Relaxed structures: amorphous Ge44Ga20Se36

A learned potential made each cell by melting and quenching, and DFT then relaxed it at 0 K.

A cell of the glass, with its volume free (20 Ga, 44 Ge and 36 Se atoms), relaxed in r2SCAN+rVV10:
100
Lattice="13.6043 0 0 0 13.6043 0 0 0 13.6043" pbc="T T T"
Ge 5.486 3.44 0.241
Ge 2.268 3.581 0.268
Se 6.762 7.772 0.664
Se 11.405 11.613 0.692
Ge 9.482 1.51 0.806
Ga 1.183 13.096 0.836
Ge 11.26 3.386 0.966
Ge 5.168 5.821 1.005
Ge 10.789 7.692 1.062
Ga 5.678 9.876 1.462
Se 6.919 12.037 1.515
Se 1.282 10.729 1.588
Ga 5.084 0.053 1.933
Se 0.799 6.821 2.059
Ga 8.626 7.404 2.19
Se 6.255 2.15 2.479
Se 8.491 4.97 2.648
Ge 2.283 3.038 2.652
Ge 12.432 8.049 2.828
Ge 1.632 0.695 2.881
Se 10.012 0.448 3.241
Ga 11.476 12.088 3.249
Se 12.102 3.46 3.284
Ga 0.666 4.69 3.405
Se 4.416 9.199 3.429
Ga 13.2 10.392 3.395
Se 4.68 5.787 3.46
Ga 2.801 10.95 3.452
Ga 8.228 12.457 3.575
Ga 4.416 3.332 3.723
Se 3.646 13.196 3.919
Se 9.619 10.545 4.031
Ga 10.348 4.756 4.246
Se 13.39 0.339 4.386
Ga 6.927 5.714 4.403
Se 7.712 8.033 4.557
Se 11.555 6.824 4.828
Se 1.293 10.286 5.274
Se 6.814 13.023 5.421
Se 0.936 5.497 5.646
Ga 5.543 9.058 5.687
Se 9.534 3.405 6.005
Se 4.265 2.818 6.216
Ga 9.76 7.784 6.233
Ge 0.544 12.457 6.162
Ge 10.266 10.188 6.415
Ge 7.661 4.804 6.496
Se 4.549 7.212 6.851
Se 10.984 0.311 7.013
Ga 2.221 4.012 6.983
Ge 6.187 11.089 6.99
Ga 8.582 13.353 7.182
Se 0.565 2.22 7.317
Ge 12.055 11.693 7.348
Ge 2.155 7.57 7.521
Ge 1.97 0.176 7.74
Ge 6.182 3.399 7.725
Ge 4.177 12.382 7.944
Ge 8.857 6.315 7.963
Se 8.607 11.03 7.974
Ge 7.419 1.437 8.447
Se 2.144 5.466 9.032
Se 7.314 7.823 8.963
Ge 11.12 1.138 9.408
Ge 12.551 5.129 9.421
Ge 5.626 0.16 9.489
Ge 13.147 2.617 9.555
Ge 9.216 2.658 9.564
Se 11.107 8.188 9.594
Ge 10.021 4.947 9.693
Ge 1.021 12.692 9.721
Ge 2.548 8.904 9.81
Ge 3.053 11.339 9.946
Ge 12.375 11.746 9.872
Ge 5.767 4.13 10.114
Se 4.272 2.172 10.231
Ge 10.211 12.765 10.637
Ge 3.978 5.726 10.733
Se 4.564 8.019 10.756
Ga 8.881 8.1 10.769
Ge 0.947 1.121 10.996
Ge 12.303 9.594 11.047
Se 6.559 12.528 11.27
Se 8.564 2.113 11.844
Ge 9.004 5.855 11.766
Ge 12.82 5.133 11.947
Se 0.914 8.992 11.891
Ga 4.441 11.631 11.921
Ge 7.299 4.122 12.139
Ga 2.916 1.901 12.245
Se 8.644 9.995 12.236
Ge 10.944 0.021 12.936
Ga 0.817 6.727 12.937
Ge 13.271 0.771 12.99
Ge 3.096 5.818 13.127
Ge 10.819 9.611 13.08
Ge 13.433 3.205 13.439
Ge 10.841 5.564 13.384
Se 3.974 9.938 13.507
Se 3.589 13.472 13.546

A cell of the glass, with its volume free (20 Ga, 44 Ge and 36 Se atoms), relaxed in r2SCAN+rVV10:
100
Lattice="13.6311 0 0 0 13.6311 0 0 0 13.6311" pbc="T T T"
Ge 3.589 4.974 0.071
Ga 12.294 12.462 0.501
Ge 10.42 9.06 0.678
Se 7.684 8.552 0.776
Se 0.639 10.988 0.873
Ge 7.364 6.058 1.031
Ge 11.766 3.937 1.159
Ge 4.947 6.875 1.18
Ge 13.44 5.734 1.552
Se 5.685 2.244 1.736
Se 7.791 12.119 1.677
Ge 1.918 1.554 1.813
Ge 12.273 7.877 1.761
Ge 3.569 3.34 1.937
Ge 13.164 2.122 2.06
Ge 11.716 0.228 2.355
Ga 7.389 9.995 2.66
Ga 13.532 9.667 2.824
Ge 9.408 1.036 3.049
Ge 10.15 3.478 3.041
Ge 8.85 5.533 2.964
Se 2.501 13.235 3.335
Ge 10.653 7.137 3.48
Ge 5.097 6.076 3.655
Ge 0.992 5.229 3.781
Se 2.004 9.279 3.851
Ge 3.32 4.505 4.045
Se 9.31 9.193 3.978
Se 5.431 10.135 4.095
Ge 13.489 3.141 4.329
Se 6.703 0.166 4.51
Se 12.015 10.777 4.495
Ge 12.522 13.146 4.546
Ga 4.343 0.525 4.668
Ge 7.207 5.524 4.796
Ge 11.284 3.884 5.219
Ge 4.963 7.99 5.263
Se 10.276 0.265 5.513
Ge 11.708 6.368 5.634
Ge 1.19 12.977 5.573
Se 3.521 2.607 5.729
Ga 6.362 11.786 5.729
Se 6.927 3.445 5.812
Ge 1.168 1.819 5.916
Ge 0.564 6.315 5.932
Ge 1.337 8.638 6.054
Ga 8.841 8.901 6.285
Se 6.982 7.307 6.61
Ga 12.851 9.835 6.64
Se 4.508 12.922 6.844
Ge 10.512 2.285 6.907
Ge 3.599 8.908 7.154
Se 10.98 8.133 7.274
Se 8 10.924 7.323
Ga 8.405 3.261 7.71
Ge 3.174 11.228 7.893
Ga 1.336 4.9 8.033
Se 12.645 11.914 8.133
Ge 0.576 2.54 8.185
Se 3.934 5.117 8.293
Ga 6.025 9.432 8.319
Ge 11.894 2.084 8.914
Se 9.22 5.244 8.907
Ga 3.215 7.346 8.982
Ga 1.243 12.25 8.987
Se 6.803 2.133 9.22
Se 0.766 7.067 9.223
Se 2.025 1.02 9.509
Se 4.934 11.363 9.619
Ga 11.673 13.525 9.938
Ga 5.615 4.21 9.991
Se 9.243 12.941 9.988
Ge 11.582 4.206 10.333
Ge 7.413 5.808 10.443
Ge 6.842 8.235 10.391
Se 9.154 9.052 10.463
Se 11.798 6.842 11.012
Ga 8.032 1.159 11.138
Se 3.442 7.914 11.312
Ga 3.612 10.325 11.302
Se 1.471 11.413 11.273
Se 0.468 3.833 11.542
Ge 0.435 7.451 11.723
Ge 9.019 11.168 11.712
Ga 1.11 1.48 11.76
Se 4.154 3.416 11.811
Se 6.052 13.588 11.902
Se 12.62 0.426 12.184
Ge 10.02 7.592 12.385
Ga 13.436 9.865 12.35
Ge 10.445 3.82 12.601
Ge 8.637 5.547 12.577
Ge 5.726 8.196 12.692
Ge 11.178 10.827 12.811
Se 9.075 1.895 13.126
Ge 1.214 5.493 13.138
Ga 6.986 11.655 13.133
Ga 4.916 1.575 13.245
Se 2.666 0.448 13.389
Se 4.852 10.44 13.404

A cell of the glass, with its volume free (20 Ga, 44 Ge and 36 Se atoms), relaxed in r2SCAN+rVV10:
100
Lattice="13.5007 0 0 0 13.5007 0 0 0 13.5007" pbc="T T T"
Ga 3.667 2.701 0.138
Se 9.262 11.208 0.175
Se 1.22 2.67 0.315
Ge 1.335 10.741 0.271
Ge 13.485 12.765 0.271
Se 6.141 10.878 0.497
Ga 6.189 13.352 0.685
Ge 10.025 0.968 0.898
Se 3.767 0.371 1.027
Se 3.331 6.49 1.124
Ge 7.15 4.528 1.224
Se 10.302 7.576 1.266
Ge 12.625 7.557 1.416
Ge 4.662 4.438 1.535
Se 12.97 5.188 1.581
Se 7.048 6.921 1.992
Ge 7.931 0.603 2.284
Se 2.657 10.729 2.338
Se 11.817 1.74 2.536
Ga 1.57 5.905 2.669
Ge 6.012 9.918 2.73
Ge 13.082 13.089 2.742
Se 11.609 11.203 2.945
Ge 4.805 7.659 3.071
Ge 8.588 10.014 3.147
Ge 7.615 2.876 3.315
Ga 4.216 0.281 3.394
Se 0.223 7.731 3.688
Ga 4.498 4.258 3.97
Ge 5.525 11.917 4.013
Se 10.001 5.423 4.085
Ge 7.946 12.335 4.08
Se 1.945 4.207 4.227
Ga 7.938 6.565 4.238
Ga 1.647 9.703 4.28
Se 5.522 2.11 4.449
Ge 11.45 2.598 4.925
Se 2.543 0.945 5.118
Ge 0.513 13.167 5.055
Se 8.126 8.712 5.33
Ge 11.544 10.793 5.335
Ge 9.017 2.388 5.366
Se 5.89 5.706 5.391
Ga 13.165 4.456 5.499
Ge 11.448 6.364 5.811
Se 3.692 9.097 5.801
Ge 0.397 10.89 5.962
Ge 8.549 0.061 6.147
Ga 10.468 8.713 6.096
Ga 4.635 11.34 6.151
Ge 12.355 0.867 6.375
Ge 10.707 12.618 6.762
Ge 3.668 13.393 7.113
Ge 8.5 3.784 7.361
Se 6.618 10.848 7.445
Se 1.057 3.689 7.462
Ge 5.328 1.746 7.647
Ge 6.165 4.808 7.805
Se 10.734 4.767 7.8
Se 13.48 7.595 8.068
Se 3.526 6.237 8.154
Ge 7.269 0.236 8.323
Se 7.478 7.024 8.251
Ge 3.622 8.583 8.262
Ge 0.043 1.653 8.401
Ge 0.485 11.239 8.46
Se 10.192 9.31 8.564
Ge 1.77 13.386 8.68
Ga 1.27 5.735 8.764
Ge 6.032 8.945 8.755
Ga 11.505 11.422 8.778
Se 8.923 2.084 9.151
Se 4.102 2.9 9.465
Ga 11.707 7.717 9.68
Ge 1.894 9.648 9.799
Ga 8.111 12.022 9.94
Ge 10.556 5.592 10.119
Ge 12.279 1.517 10.518
Ga 8.199 6.227 10.472
Se 10.414 12.754 10.64
Ge 6.875 10.042 10.738
Ge 2.59 13.437 10.992
Se 1.691 5.363 11.165
Ga 7.93 2.717 11.304
Ge 4.246 1.693 11.441
Ge 11.602 3.716 11.406
Se 6.61 4.681 11.392
Ge 2.011 7.786 11.525
Se 12.114 9.288 11.57
Ge 2.715 11.141 11.712
Se 6.547 0.646 11.781
Se 4.388 7.731 11.834
Se 7.989 8.212 11.954
Ge 0.644 0.988 12.108
Ga 4.829 10.115 12.056
Ga 13.472 4.495 12.759
Ga 10.078 9.084 12.936
Se 9.756 3.096 13.034
Ge 11.084 12.553 13.066
Ga 0.397 8.622 13.166

A cell of the glass, with its volume free (20 Ga, 44 Ge and 36 Se atoms), relaxed in r2SCAN+rVV10:
100
Lattice="13.5893 0 0 0 13.5893 0 0 0 13.5893" pbc="T T T"
Ge 8.093 13.35 0.014
Se 0.715 7.656 0.057
Ge 10.336 2.934 0.418
Se 2.022 4.171 0.616
Ge 4.315 10.237 0.832
Ge 12.477 13.138 0.76
Se 6.439 9.154 0.869
Se 10.021 9.356 0.951
Ge 11.571 4.886 1.124
Se 5.743 2.591 1.26
Ga 9.002 11.474 1.331
Se 4.7 12.64 1.387
Ge 2.605 0.452 1.583
Ge 9.058 1.263 1.731
Se 0.798 10.407 1.826
Ge 2.05 6.789 2.106
Ga 3.713 3.562 2.184
Ga 12.455 8.249 2.437
Ge 0.759 12.697 2.373
Se 10.01 6.198 2.46
Ge 2.788 9.182 2.467
Se 10.69 13.045 2.458
Se 12.782 3.903 2.932
Ge 6.863 3.963 3.037
Se 4.831 5.528 3.144
Se 7.619 11.092 3.357
Se 2.807 1.774 3.52
Ge 8.351 1.477 4.098
Ge 11.123 5.044 4.262
Ge 0.732 7.117 4.462
Se 3.748 9.886 4.52
Ga 8.649 9.365 4.626
Se 6.11 2.086 4.705
Ga 0.643 12.887 4.825
Ga 8.383 12.784 4.918
Se 1.629 4.769 4.988
Se 10.909 9.101 5.03
Ge 9.709 3.237 5.187
Ga 3.873 5.751 5.402
Se 13.205 1.387 5.508
Se 6.873 8.172 5.567
Ge 2.807 7.966 5.687
Se 0.136 10.688 5.722
Ge 12.193 6.452 6.112
Se 10.366 12.831 6.328
Se 2.622 13.254 6.369
Se 6.668 12.345 6.606
Ga 11.194 2.112 6.711
Se 8.397 4.46 6.833
Ga 11.533 10.776 6.808
Ga 6.5 2.945 7.013
Se 4.398 4.136 7.137
Ga 1.596 3.971 7.318
Se 12.546 4.22 7.336
Ga 6.693 9.998 7.333
Ge 1.204 1.5 7.379
Ga 7.976 6.915 7.479
Ga 1.739 11.217 7.521
Ge 10.498 7.208 7.865
Ge 2.659 8.984 7.923
Ga 8.696 12.395 8.172
Se 8.773 10.017 8.645
Ge 4.961 9.019 8.733
Ge 5.02 13.381 8.855
Se 11.027 1.693 9.091
Ge 5.999 6.811 9.051
Ge 6.574 1.812 9.204
Ge 12.011 10.717 9.249
Ge 1.773 5.251 9.414
Ge 12.373 8.292 9.396
Ge 1.244 7.709 9.525
Ga 0.696 0.618 9.651
Ge 8.785 0.75 9.674
Ga 11.734 4.103 9.669
Se 0.657 11.732 9.659
Se 3.2 1.092 9.922
Ge 4.268 5.188 9.863
Se 9.941 5.783 9.929
Se 6.238 12.306 10.801
Ge 5.737 3.466 10.927
Ge 5.422 10.073 10.904
Ge 0.114 4.352 11.116
Ge 6.753 6.642 11.407
Ge 11.222 7.371 11.402
Ge 10.814 11.394 11.357
Ge 0.228 1.95 11.675
Ge 9.785 0.016 11.811
Ga 2.377 7.919 11.777
Ge 4.261 1.836 12.008
Se 9.072 3.316 12.04
Ge 9.677 9.288 12.138
Se 4.306 6.395 12.167
Ge 7.177 8.902 12.181
Se 3.325 10.287 12.19
Ge 11.73 1.311 12.822
Ga 12.766 5.926 12.794
Ga 5.752 0.101 12.933
Ge 7.047 4.532 12.853
Se 12.705 11.272 12.853
Ge 2.173 1.995 13.249

A cell of the glass, with its volume free (20 Ga, 44 Ge and 36 Se atoms), relaxed in r2SCAN+rVV10:
100
Lattice="13.4948 0 0 0 13.4948 0 0 0 13.4948" pbc="T T T"
Se 9.906 0.026 0.019
Ge 2.35 3.17 0.47
Ge 13.096 9.89 0.489
Ge 12.481 12.438 0.478
Ge 3.468 11.664 0.631
Se 0.198 5.284 0.846
Ge 3.892 6.74 0.869
Ge 8.098 1.394 0.979
Se 5.39 10.141 0.987
Ga 5.67 1.449 1.377
Ge 1.781 10.121 1.611
Se 11.733 2.468 1.783
Se 8.903 10.87 1.884
Ge 3.796 4.525 2.042
Ga 7.984 4.846 2.007
Ge 3.876 0.017 2.185
Ge 1.803 1.379 2.213
Ga 11.857 8.609 2.242
Ge 3.091 8.318 2.594
Ge 13.444 13.291 2.627
Se 7.347 7.238 2.703
Ga 9.498 1.953 2.827
Se 5.934 3.534 2.8
Ge 12.925 6.48 2.771
Ge 9.421 8.673 2.854
Ge 5.008 9.78 3.327
Ge 11.73 4.308 3.37
Ge 0.986 11.336 3.557
Se 9.378 4.17 4.018
Ge 1.522 6.934 4.009
Ge 4.433 12.072 4.045
Se 12.28 10.303 4.169
Ge 2.795 4.843 4.276
Ga 8.562 11.788 4.263
Ge 1.643 2.561 4.419
Ga 12.196 0.489 4.577
Se 6.54 13.176 4.592
Se 9.763 0.43 4.686
Ge 6.632 8.569 4.738
Ge 8.918 9.498 5.147
Se 12.774 2.948 5.172
Ge 2.473 11.806 5.491
Ge 2.195 0.798 6.105
Se 6.339 4.811 6.122
Se 1.174 8.006 6.125
Ge 4.137 5.742 6.161
Se 11.173 6.531 6.255
Se 4.209 1.992 6.486
Ge 4.966 8.077 6.514
Ga 3.057 9.62 6.497
Ge 13.396 10.476 6.514
Se 12.226 12.929 6.772
Ga 5.947 0.433 6.892
Ge 9.978 8.4 7.149
Ge 10.439 4.407 7.272
Se 7.866 1.828 7.526
Ge 0.601 0.445 7.906
Se 2.524 4.924 7.87
Se 4.916 12.092 7.991
Se 8.621 11.616 8.143
Ga 6.904 4.025 8.259
Ge 11.799 9.63 8.307
Ge 6.106 8.389 8.698
Se 2.096 9.874 8.811
Se 12.367 4.144 8.919
Ge 8.408 7.637 8.891
Se 8.814 5.251 9.119
Ge 6.585 10.792 9.114
Ga 8.462 0.287 9.284
Ga 0.534 5.961 9.266
Ga 1.524 12.192 9.256
Ga 12.789 1.81 9.453
Ga 10.921 11.422 9.78
Ga 3.748 5.531 9.852
Se 10.754 0.417 10.009
Se 5.294 3.623 9.973
Ge 12.822 8.032 9.993
Ge 4.604 7.698 10.538
Se 2.892 0.069 10.729
Se 13.33 11.616 10.899
Ga 9.44 8.187 11.05
Se 6.957 0.425 11.092
Ge 2.967 9.49 11.065
Se 1.794 4.996 11.258
Se 11.334 6.799 11.415
Ge 6.376 11.643 11.422
Se 13.409 2.017 11.842
Se 9.97 3.741 11.848
Ga 3.963 11.642 11.755
Se 10.067 10.382 11.864
Ge 0.7 8.773 11.981
Ga 6.05 4.247 12.274
Ge 0.866 13.277 12.396
Ge 5.631 6.743 12.563
Ga 11.14 1.959 12.795
Se 4.535 2.345 12.915
Se 7.843 7.855 12.976
Ge 1.697 6.699 13.054
Ga 7.75 10.402 13.073
Ge 8.159 3.592 13.325

A cell of the glass, with its volume free (20 Ga, 44 Ge and 36 Se atoms), relaxed in r2SCAN+rVV10:
100
Lattice="13.5184 0 0 0 13.5184 0 0 0 13.5184" pbc="T T T"
Ga 5.741 0.523 0.031
Se 5.201 7.51 0.01
Ge 11.384 2.963 0.088
Ge 8.062 4.281 0.05
Ge 9.19 6.471 0.075
Ga 1.25 11.055 0.215
Se 5.437 11.688 0.19
Ge 11.471 5.503 0.311
Ga 5.841 5.245 0.537
Se 0.235 2.605 0.811
Ge 11.009 10.249 0.809
Se 4.522 1.924 1.655
Se 7.637 9.705 1.747
Se 2.498 6.475 2.001
Ge 8.908 7.743 2.208
Se 10.681 12.177 2.281
Ge 8.549 3.739 2.447
Ge 12.216 6.392 2.489
Ge 11.235 8.592 2.535
Se 0.971 10.441 2.637
Se 7.194 13.225 2.738
Se 10.517 2.444 2.881
Ge 6.717 2.074 2.985
Se 5.764 5.364 3.074
Se 4.842 9.421 3.314
Ge 0.813 7.069 3.411
Ga 4.218 7.118 3.566
Ga 8.244 5.95 3.695
Ga 12.673 11.91 3.73
Ge 8.83 11.173 3.842
Se 3.567 12.931 3.818
Se 0.002 0.62 3.861
Ge 2.972 10.609 4.095
Ge 10.782 5.727 4.371
Ge 10.776 9.628 4.687
Ga 5.91 12.943 4.748
Ge 11.204 3.45 5.037
Se 5.928 1.931 5.296
Ga 1.902 0.352 5.392
Se 9.506 13.504 5.427
Se 3.466 6.348 5.847
Ge 1.446 7.757 5.776
Ga 13.01 2.073 5.979
Ge 10.963 7.544 5.968
Se 7.21 6.666 6.056
Ge 12.268 11.173 6.148
Se 1.851 2.577 6.181
Ga 8.166 1.753 6.404
Ge 2.37 10.005 6.371
Ga 6.445 11.408 6.543
Se 9.418 3.744 6.573
Ge 1.017 12.059 6.881
Se 8.537 10.096 7.047
Ge 13.035 7.156 7.229
Ge 10.768 12.741 7.314
Ge 5.188 7.38 7.412
Ge 8.93 7.689 7.395
Ge 4.718 9.867 7.384
Se 12.331 0.9 7.992
Ge 12.959 9.612 8.037
Ge 13.094 4.855 8.106
Se 4.089 0.119 8.445
Ge 6.502 13.017 8.444
Se 7.623 1.513 8.687
Se 3.813 4.349 8.993
Se 2.627 7.782 9.136
Ga 9.53 11.505 9.106
Ga 3.46 11.337 9.302
Ge 0.953 11.528 9.315
Ga 1.594 5.539 9.453
Se 7.731 4.858 9.554
Ga 5.568 6.002 9.576
Se 11.039 9.458 9.574
Ge 9.237 6.749 9.73
Ga 3.66 2.058 9.932
Ge 11.484 5.52 9.914
Ge 5.503 9.967 10.234
Ge 7.292 11.642 10.245
Se 1.294 2.174 10.391
Ga 1.314 9.18 10.543
Se 10.208 13.274 10.876
Se 11.041 3.345 10.951
Ge 0.512 13.407 11.022
Ge 6.034 7.699 11.333
Ge 8.433 2.936 11.421
Ge 12.579 9.053 11.476
Se 5.306 2.188 11.682
Ge 8.46 8.013 11.776
Se 1.372 5.785 11.916
Ge 12.524 6.542 11.918
Ga 3.904 11.192 11.993
Ge 8.445 12.335 12.282
Ge 12.021 0.074 12.533
Ga 1.62 3.379 12.637
Se 2.572 9.285 12.704
Se 2.364 13.065 12.659
Ge 12.572 11.148 12.822
Ga 8.887 10.074 13.192
Ge 4.065 3.591 13.34
Se 8.144 0.933 13.442
